Relaxed surfaces of KVO4H2 (P212121)

Miller indices refer to the conventional cell with roughly a = 8.1 Å, b = 3.7 Å, c = 13.5 Å. A slab's termination, or an adsorbate's site, needn't be the most stable one. Unless it was free, the lattice is the bulk crystal's, which may come from another functional.

A (101) slab (16 H, 8 K, 32 O and 8 V atoms), relaxed in r2SCAN:
64
Lattice="3.6489 0 0 0 15.7807 0 0 0 31.1749" pbc="T T F"
H 2.897 8.081 7.911
O 2.844 7.332 8.509
K 1.021 5.377 8.917
H 0.682 0.181 9.253
H 2.817 7.759 9.421
H 3.395 1.393 9.472
O 2.863 3.176 9.465
O 3.508 0.447 9.675
O 0.951 13.051 10.788
O 2.768 8.372 10.879
V 2.845 3.642 11.046
O 2.832 5.291 11
O 1.021 3.371 11.493
K 2.794 14.835 11.901
O 2.764 11.464 12.032
V 0.94 12.021 12.046
V 2.771 9.49 12.096
O 0.945 10.005 12.051
O 2.848 2.476 12.65
K 0.933 6.642 12.583
V 1.025 2.228 13.147
O 1.012 0.593 13.289
O 0.891 12.966 13.404
O 2.788 8.637 13.512
O 2.712 5.475 14.289
H 2.439 4.579 14.526
O 1.057 2.85 14.666
H 3.273 12.009 14.725
H 1.106 13.787 14.936
H 2.698 5.989 15.121
O 2.97 11.404 15.42
K 1.08 9.383 15.465
K 2.905 0.564 15.71
O 1.145 14.323 15.755
H 0.874 3.958 16.053
H 2.93 11.94 16.239
O 2.881 7.096 16.509
H 1.449 13.718 16.45
H 0.614 5.368 16.649
O 0.887 4.471 16.885
O 0.963 1.31 17.663
O 2.715 12.762 17.771
O 2.836 9.354 17.886
V 2.85 7.718 18.028
O 1.023 7.471 18.525
K 2.757 3.305 18.592
V 0.946 0.457 19.079
V 2.765 13.707 19.129
O 0.94 14.264 19.143
O 2.769 15.723 19.124
K 0.969 10.892 19.274
O 2.846 6.576 19.682
V 1.02 6.305 20.129
O 1.008 4.656 20.175
O 0.944 1.575 20.296
O 2.775 12.676 20.386
O 1.684 9.5 21.5
O 1.038 6.771 21.71
H 1.571 8.553 21.703
H 0.993 2.188 21.754
H 2.507 9.766 21.922
K 2.846 4.57 22.258
O 1.02 2.615 22.666
H 1.073 1.866 23.263

A (210) slab (32 H, 16 K, 64 O and 16 V atoms), relaxed in r2SCAN with the first 54 atoms held:
128
Lattice="10.8702 0 0 0 13.5694 0 0 0 25.4688" pbc="T T F"
O 9.76 8.883 10.637
K 4.468 0.396 10.699
O 7.265 0.755 10.652
O 1.783 12.814 10.704
H 1.762 2.209 10.768
H 5.467 9.912 10.94
V 7.756 2.272 11.066
H 8.443 10.442 11.173
V 2.243 11.297 11.151
O 5.422 9.022 11.317
O 8.072 11.332 11.256
O 2.463 2.237 11.448
O 10.683 4.548 11.509
H 10.313 3.657 11.591
V 5.641 4.512 11.613
V 0.129 9.057 11.698
H 2.417 3.128 11.825
H 6.123 8.994 11.997
O 8.995 2.099 12.128
H 0.559 4.575 12.139
O 6.102 6.03 12.06
K 8.781 6.389 12.144
K 3.417 7.181 12.065
O 0.62 7.54 12.112
O 6.273 2.705 12.186
O 0.762 10.864 12.27
O 3.422 11.471 12.28
O 4.673 4.08 13.199
O 2.013 4.686 13.189
O 7.31 8.883 13.341
O 10.032 9.49 13.282
H 4.876 11.36 13.33
K 7.525 13.173 13.325
K 2.018 0.396 13.403
O 4.815 0.755 13.356
O 10.203 12.814 13.408
H 10.183 2.209 13.472
H 3.018 9.912 13.644
V 5.306 2.272 13.771
H 5.993 10.442 13.877
V 10.664 11.297 13.856
O 2.972 9.022 14.021
O 5.622 11.332 13.96
O 0.013 2.237 14.152
O 8.233 4.548 14.213
H 7.863 3.657 14.296
V 3.192 4.512 14.317
V 8.55 9.057 14.402
H 10.838 3.128 14.529
H 3.673 8.994 14.701
O 6.545 2.099 14.832
O 3.652 6.03 14.765
K 0.967 7.181 14.77
O 9.04 7.54 14.817
O 9.907 1.404 7.225
O 4.373 12.293 7.405
K 1.455 13.407 7.792
K 6.978 0.216 7.867
O 6.967 4.581 7.884
O 1.427 9.049 7.94
O 4.262 9.401 7.932
O 9.836 4.237 8.004
H 5.883 3.01 8.237
H 4.419 2.592 8.3
H 0.368 10.61 8.288
H 9.769 10.964 8.317
O 5.326 2.22 8.371
V 10.124 2.531 8.394
O 8.354 9.848 8.376
V 4.632 11.047 8.44
O 10.653 11.38 8.417
O 2.944 3.555 8.487
H 7.537 10.262 8.707
H 2.138 3.116 8.814
V 8.195 4.577 8.942
K 5.728 7.025 8.993
V 2.674 9.045 8.973
K 0.333 6.468 9.08
H 8.732 9.362 9.129
O 0.651 2.135 9.236
O 6.095 11.286 9.239
H 3.341 3.998 9.261
O 8.673 2.546 9.427
O 8.466 6.132 9.4
O 2.98 7.491 9.406
O 3.278 10.967 9.59
O 4.468 4.701 10.499
O 7.233 4.089 10.559
O 1.677 9.509 10.593
H 7.365 11.371 10.583
K 10.012 13.192 10.731
K 6.293 6.408 14.738
O 3.758 2.724 14.876
H 8.941 4.587 14.886
O 9.073 10.874 14.91
O 0.967 11.486 14.97
O 2.157 4.182 15.878
O 7.632 9.331 16.041
O 2.455 0.706 16.063
O 7.839 12.916 16.068
O 10.211 4.501 16.229
O 4.784 8.92 16.233
H 2.094 10.783 16.207
H 7.573 2.577 16.34
K 5.102 13.253 16.389
K 10.577 0.24 16.476
V 2.761 2.261 16.495
V 8.111 11.362 16.527
H 3.297 9.901 16.655
H 8.768 3.478 16.762
V 0.803 4.263 17.028
O 2.491 10.34 16.981
O 7.952 3.063 17.093
O 5.653 4.596 17.052
O 0.109 9.004 17.098
V 6.182 9.316 17.075
H 5.067 3.825 17.18
H 6.537 4.179 17.152
H 1.016 9.377 17.169
H 10.423 9.794 17.231
O 4.008 2.264 17.529
O 1.173 2.617 17.537
O 6.469 11.022 17.464
K 9.328 7.001 17.601
O 9.339 11.366 17.585
K 3.98 6.622 17.677
O 1.063 5.508 18.063
O 6.398 8.189 18.244

A (001) slab (8 H, 4 K, 16 O and 4 V atoms), relaxed in r2SCAN:
32
Lattice="3.6489 0 0 0 8.0563 0 0 0 28.3376" pbc="T T F"
O 2.754 0.081 8.168
K 0.88 1.933 8.192
O 2.826 5.79 9.507
V 2.779 7.416 9.647
O 2.663 3.165 9.673
H 2.679 4.153 9.658
O 0.955 7.803 10.091
H 2.37 2.918 10.564
H 0.534 5.214 11.053
O 2.782 0.201 11.474
V 0.962 0.57 11.895
O 1.006 2.209 12.019
H 0.826 4.006 11.975
O 0.806 4.982 11.953
O 0.939 8.016 13.428
K 2.692 5.976 13.777
K 2.782 1.948 14.56
O 0.886 3.988 14.91
O 0.818 6.237 16.318
O 1.019 0.954 16.385
V 0.863 4.598 16.442
H 0.998 8.034 16.362
O 2.691 4.229 16.864
H 1.29 1.186 17.285
H 3.103 6.946 17.774
O 0.87 3.775 18.246
H 2.794 0.125 18.68
V 2.694 3.388 18.691
O 2.811 7.193 18.665
O 2.648 1.762 18.83
K 0.944 5.961 20.145
O 2.719 4.109 20.17

A (114) slab (40 H, 20 K, 80 O and 20 V atoms), relaxed in r2SCAN with the first 66 atoms held:
160
Lattice="8.8441 0 0 -2.8222 18.9973 0 0 0 28.9432" pbc="T T F"
O 1.04 6.154 12.09
K -1.279 13.285 12.074
V -1.17 18.909 12.216
O 0.401 15.528 12.416
H 2.13 7.907 12.528
H 1.276 15.205 12.706
H 3.233 17.284 12.652
H 2.582 5.592 12.822
O 7.602 8.257 12.775
K 2.347 11.488 12.776
H 0.329 16.425 12.773
O 0.297 18.533 12.848
O 6.28 3.482 12.898
O 2.458 8.677 13.015
O 4.916 12.911 12.969
O -2.239 17.538 12.997
O 1.076 1.195 13.074
O 7.31 5.966 13.149
O -0.229 10.714 13.053
O 5.392 15.539 13.073
O 3.457 5.309 13.151
H 2.003 18.066 13.166
K 3.632 2.595 13.29
H 3.361 8.437 13.3
O 2.818 14.484 13.283
O 2.906 17.786 13.413
O 5.067 8.128 13.773
K 7.345 0.934 13.854
V 4.323 14.166 13.856
H 3.529 5.684 14.041
V 6.874 4.394 14.135
V 6.534 7.504 14.162
K 6.06 10.958 14.449
O -0.465 3.828 14.464
V 6.168 16.583 14.59
O -1.104 13.201 14.79
H 0.625 5.581 14.903
H 1.728 14.958 15.027
O 6.097 5.931 15.149
H -0.229 12.879 15.08
H -1.176 14.098 15.147
H 1.076 3.266 15.197
K 0.841 9.162 15.151
O -1.209 16.207 15.222
O 4.775 1.155 15.272
O 3.411 10.585 15.343
O 0.953 6.351 15.389
O 7.109 8.388 15.427
O 3.886 13.213 15.448
O 5.1 15.211 15.372
O 5.593 17.866 15.448
O 1.951 2.982 15.525
O 5.805 3.64 15.523
H 0.497 15.74 15.54
K 2.126 0.269 15.664
H 1.855 6.11 15.674
O 1.313 12.158 15.657
O 1.4 15.46 15.787
O 3.561 5.802 16.148
V 2.817 11.84 16.23
K 3.017 17.605 16.228
H 2.023 3.358 16.415
V 5.369 2.068 16.509
V 5.028 5.178 16.536
O 6.873 1.502 16.839
K 4.554 8.632 16.823
H 5.497 13.341 7.214
O 5.694 13.934 7.944
O 0.292 8.24 8.143
K 5.098 16.688 8.11
O 2.232 1.377 8.238
O 1.196 10.859 8.232
O -1.115 17.61 8.234
H 0.864 2.702 8.287
H 8.218 3.015 8.313
H 6.581 13.615 8.261
O 0.225 3.39 8.556
O 8.56 0.277 8.659
O -0.777 12.973 8.772
K 1.347 5.901 8.995
V -1.557 18.942 9.061
V 0.906 9.254 9.235
O 2.383 17.533 9.174
H 2.195 18.485 9.159
V 0.519 12.071 9.293
K 0.23 15.606 9.546
O 4.761 1.539 9.649
V 3.175 1.978 9.612
O 2.429 8.733 9.582
H 2.989 17.419 9.931
O 2.966 3.576 10.012
O 1.595 13.122 10.01
H 7.659 0.836 10.185
H 3.511 10.163 10.153
K 4.192 13.495 10.29
H 3.815 8.018 10.396
O 0.059 10.776 10.436
O 7.803 5.849 10.518
H 6.334 1.468 10.584
O 3.953 10.886 10.634
O 6.479 15.284 10.599
O 2.197 0.914 10.677
O -1.97 17.956 10.714
O 4.568 7.546 10.801
O -0.007 8.395 10.793
O 7.24 1.321 10.919
K 5.221 5.038 10.922
H 4.835 10.553 10.893
O 4.335 16.805 10.901
K 0.11 3.388 11.496
V 5.847 16.52 11.481
O 6.456 10.421 11.582
V -0.444 6.787 11.723
H 4.709 7.959 11.663
V -0.884 9.832 11.822
V 4.577 14.251 16.982
O 6.416 10.867 17.162
H 0.282 13.012 17.193
H 8.451 1.104 17.48
O 4.583 3.537 17.54
H 7.905 3.443 17.598
K -0.598 6.795 17.628
H 7.234 10.505 17.558
H 6.288 11.732 17.576
O 4.27 1.109 17.743
O 2.382 10.749 17.748
O 3.459 12.891 17.739
O 6.015 13.879 17.692
O 0.471 0.755 17.774
O 5.621 6.101 17.76
H -1.062 13.514 17.761
O 3.99 15.554 17.8
O -0.397 4.17 17.927
O -0.115 13.435 17.968
K -2.443 17.167 18.11
H 0.963 1.508 18.154
H 0.439 3.752 18.217
O -0.204 9.551 18.326
O 1.986 2.954 18.477
O 0.047 17.868 18.707
O 2.071 8.164 18.781
V 1.39 9.67 18.787
K 1.475 15.436 18.758
V 3.538 2.828 19.023
V 1.226 18.982 19.09
H 6.432 9.174 19.34
V 2.948 11.95 19.418
O 2.614 18.132 19.428
O 5.502 8.99 19.522
H 5.132 9.877 19.715
K 4.012 6.638 19.861
O 4.447 11.557 19.941
H 3.978 17.394 20.041
O 3.805 4.049 20.05
O 3.594 1.327 20.151
O 1.79 10.687 20.173
O 2.555 13.357 20.158
K 5.053 14.223 20.351
O 4.806 16.988 20.42
H 5.062 17.611 21.106

A (111) slab (32 H, 16 K, 64 O and 16 V atoms), relaxed in r2SCAN with the first 59 atoms held:
128
Lattice="8.8441 0 0 1.5055 13.9705 0 0 0 29.9296" pbc="T T F"
O 4.775 0.943 12.15
O 4.729 9.478 12.05
H 5.604 9.348 12.464
O 9.719 9.823 12.61
V 5.369 2.358 12.748
H 7.964 3.77 12.804
O 4.591 4.197 12.837
O 8.291 4.681 12.829
K 2.126 0.38 12.938
K 3.049 7.374 12.9
H 9.194 4.619 13.197
O 6.873 2.039 13.32
O 7.146 9.023 13.328
V 1.652 11.495 13.383
O 9.921 13.036 13.467
O 2.056 4.595 13.762
O 9.244 7.509 13.859
V 8.65 9.041 13.983
O 3.119 11.493 14.118
H 8.415 1.929 14.237
O 4.299 2.417 14.327
K 7.345 13.209 14.27
V 3.523 4.256 14.414
K 6.674 6.187 14.42
H 6.055 10.319 14.586
H 4.825 11.254 14.63
O 0.446 1.853 14.664
O 9.428 10.713 14.754
O 5.728 11.138 14.985
O 4.098 5.662 15.052
H 3.151 9.641 15.128
H 0.518 2.629 15.238
O 3.223 8.687 15.278
O 3.269 0.152 15.378
H 4.098 8.558 15.693
O 8.214 9.032 15.838
V 3.863 1.567 15.976
H 6.458 2.98 16.032
O 3.086 3.406 16.065
O 6.786 3.89 16.058
K 1.543 6.584 16.128
K 2.126 13.56 16.167
H 7.689 3.829 16.426
O 5.368 1.248 16.549
O 5.64 8.232 16.556
V 8.99 10.704 16.611
O 8.415 12.245 16.695
O 0.55 3.804 16.99
O 7.739 6.718 17.088
V 7.145 8.25 17.211
O 1.614 10.703 17.346
H 6.909 1.138 17.465
K 5.839 12.418 17.499
O 2.794 1.626 17.555
V 2.017 3.466 17.643
K 5.169 5.396 17.648
H 4.55 9.528 17.815
O 7.785 1.062 17.893
H 3.319 10.463 17.858
H 3.998 3.493 7.889
O 3.061 3.266 7.971
H 2.577 4.085 8.136
O 5.872 2.667 8.347
O 1.139 5.233 9.334
H 0.673 4.387 9.449
O 2.657 10.4 9.442
K 3.405 1.157 9.509
V 6.641 3.456 9.546
O 2.72 13.364 9.477
K 4.21 8.096 9.645
O 8.23 2.982 9.728
O 6.249 5.189 9.703
H 1.941 5.202 9.885
O 8.726 9.891 10.058
V 3.151 11.939 10.174
O 3.621 5.508 10.593
H 0.747 2.658 10.711
O 1.795 8.197 10.721
V 1.352 9.783 10.725
O 4.713 12.035 10.731
K 7.72 0.195 10.912
K 8.29 6.83 10.931
H 7.767 11.323 10.963
O 5.728 3.155 11.061
H 6.492 12.176 11.125
V 5.086 5.136 11.215
O 1.514 2.406 11.282
O 7.444 12.159 11.344
O 2.025 11.617 11.524
H 4.745 10.405 11.751
H 1.664 3.173 11.851
O 5.638 6.505 11.937
O 7.867 9.902 17.997
O 2.605 4.883 18.247
O 4.204 10.32 18.254
H 1.471 8.757 18.445
H 7.783 1.757 18.576
O 1.609 7.811 18.582
O 3.397 13.29 18.564
H 2.489 7.74 19.012
O 6.784 8.051 19.084
V 2.313 0.766 19.243
O 1.655 2.709 19.322
K 8.591 5.743 19.465
K 9.712 12.719 19.503
H 4.779 2.492 19.703
O 5.182 3.373 19.758
O 4.05 7.564 19.808
O 3.769 0.566 19.937
V 7.424 9.959 19.885
H 2.992 10.122 19.941
O 7.213 11.592 19.885
H 6.105 3.189 20.034
O 7.859 2.813 20.223
V 5.574 7.845 20.394
O 2.519 10.633 20.616
O 1.06 0.73 20.689
V 0.561 2.454 20.72
O 8.822 9.61 20.664
H 1.668 10.169 20.746
K 3.324 5.14 21.016
O 5.993 9.491 20.997
K 4.782 11.971 20.988
H 9.586 7.884 21.248
O 6.012 6.576 21.319
O 0.966 6.98 21.536
O 1.082 3.43 21.914
H 9.278 6.838 22.325

A (100) slab (16 H, 8 K, 32 O and 8 V atoms), relaxed in r2SCAN with the first 32 atoms held:
64
Lattice="3.6489 0 0 0 13.5694 0 0 0 32.1066" pbc="T T F"
K 0.859 6.389 12.094
O 1.015 2.099 12.242
H 2.297 3.657 12.859
O 2.607 4.548 13.078
V 2.679 9.057 13.439
O 0.856 9.49 13.786
H 0.816 2.209 14.025
O 0.877 12.814 13.997
H 2.641 4.575 14.054
O 2.702 7.54 14.081
O 2.68 10.864 14.292
V 0.855 11.297 14.639
O 0.783 2.237 15.001
H 0.473 3.128 15.22
O 2.839 4.686 15.836
K 2.684 0.396 15.984
K 0.965 7.181 16.123
O 0.81 11.471 16.27
H 3.176 9.912 16.887
O 2.866 9.022 17.106
V 2.794 4.512 17.467
O 0.969 4.08 17.814
O 0.947 0.755 18.025
O 2.772 6.03 18.109
H 2.833 8.994 18.082
H 1.008 11.36 18.053
O 2.793 2.705 18.32
V 0.97 2.272 18.667
O 1.042 11.332 19.029
H 1.352 10.442 19.248
O 2.634 8.883 19.864
K 2.79 13.173 20.012
O 2.792 4.891 7.837
K 0.995 7.058 8.315
O 2.848 9.028 9.112
H 3.136 9.951 9.055
V 2.79 4.526 9.42
O 0.965 4.063 9.714
H 0.607 12.492 9.824
O 0.967 0.708 10.026
H 2.781 8.894 10.086
O 0.281 11.618 10.125
O 2.766 6.018 10.162
O 2.795 2.696 10.278
H 1.068 11.092 10.306
V 0.97 2.251 10.593
O 2.666 8.88 11.811
K 2.739 13.418 12.068
K 0.91 6.633 20.038
O 0.983 2.096 20.295
V 2.679 9.035 21.514
H 2.581 4.307 21.801
O 0.854 9.48 21.829
O 0.882 12.802 21.944
H 0.868 2.109 22.02
O 3.368 4.833 21.982
O 2.682 7.493 22.081
H 3.042 5.707 22.283
O 2.684 10.847 22.392
V 0.859 11.311 22.687
O 0.801 2.244 22.994
H 0.513 3.166 23.052
K 2.654 0.273 23.792
O 0.857 11.675 24.269
